Relaxed crystal structures

MgTi2C (P63/mmc), relaxed in r2SCAN:
{"group": "P6_3/mmc", "cell": {"a": 3.092, "c": 14.949}, "sites": [["Mg", "2c", "1/3", "2/3", 0.25], ["Ti", "4f", "1/3", "2/3", 0.5751], ["C", "2a", 0, 0, 0]]}

MgTaN2 (P63/mmc), relaxed in r2SCAN:
{"group": "P6_3/mmc", "cell": {"a": 3.01, "c": 10.531}, "sites": [["Ta", "2c", "1/3", "2/3", 0.25], ["N", "4f", "1/3", "2/3", 0.6273], ["Mg", "2a", 0, 0, 0]]}

MgNbN2 (R-3m), relaxed in r2SCAN:
{"group": "R-3m", "cell": {"a": 3.054, "c": 15.497}, "sites": [["Mg", "3a", 0, 0, 0], ["Nb", "3b", 0, 0, 0.5], ["N", "6c", 0, 0, 0.2481]]}

MgAuO2 (R-3m), relaxed in r2SCAN:
{"group": "R-3m", "cell": {"a": 3.038, "c": 18.181}, "sites": [["Au", "3a", 0, 0, 0], ["Mg", "3b", 0, 0, 0.5], ["O", "6c", 0, 0, 0.1078]]}

SrMgBi2 (P4/nmm), relaxed in r2SCAN:
{"group": "P4/nmm", "origin": 2, "cell": {"a": 4.622, "c": 12.079}, "sites": [["Sr", "2c", 0.25, 0.25, 0.2215], ["Mg", "2b", 0.75, 0.25, 0.5], ["Bi", "2a", 0.75, 0.25, 0], ["Bi", "2c", 0.25, 0.25, 0.6541]]}

CaMgBi2 (P4/nmm), relaxed in r2SCAN:
{"group": "P4/nmm", "origin": 2, "cell": {"a": 4.554, "c": 11.57}, "sites": [["Ca", "2c", 0.25, 0.25, 0.2193], ["Mg", "2b", 0.75, 0.25, 0.5], ["Bi", "2a", 0.75, 0.25, 0], ["Bi", "2c", 0.25, 0.25, 0.665]]}

SrMgBi2 (I4/mmm), relaxed in r2SCAN:
{"group": "I4/mmm", "cell": {"a": 4.618, "c": 24.132}, "sites": [["Sr", "4e", 0, 0, 0.1105], ["Mg", "4d", 0, 0.5, 0.25], ["Bi", "4c", 0, 0.5, 0], ["Bi", "4e", 0, 0, 0.3272]]}

YbMgBi2 (P4/nmm), relaxed in r2SCAN:
{"group": "P4/nmm", "origin": 2, "cell": {"a": 4.548, "c": 11.236}, "sites": [["Yb", "2c", 0.25, 0.25, 0.2169], ["Mg", "2b", 0.75, 0.25, 0.5], ["Bi", "2a", 0.75, 0.25, 0], ["Bi", "2c", 0.25, 0.25, 0.6717]]}

BaMgBi2 (I4/mmm), relaxed in r2SCAN:
{"group": "I4/mmm", "cell": {"a": 4.693, "c": 25.211}, "sites": [["Ba", "4e", 0, 0, 0.1118], ["Mg", "4d", 0, 0.5, 0.25], ["Bi", "4c", 0, 0.5, 0], ["Bi", "4e", 0, 0, 0.3219]]}
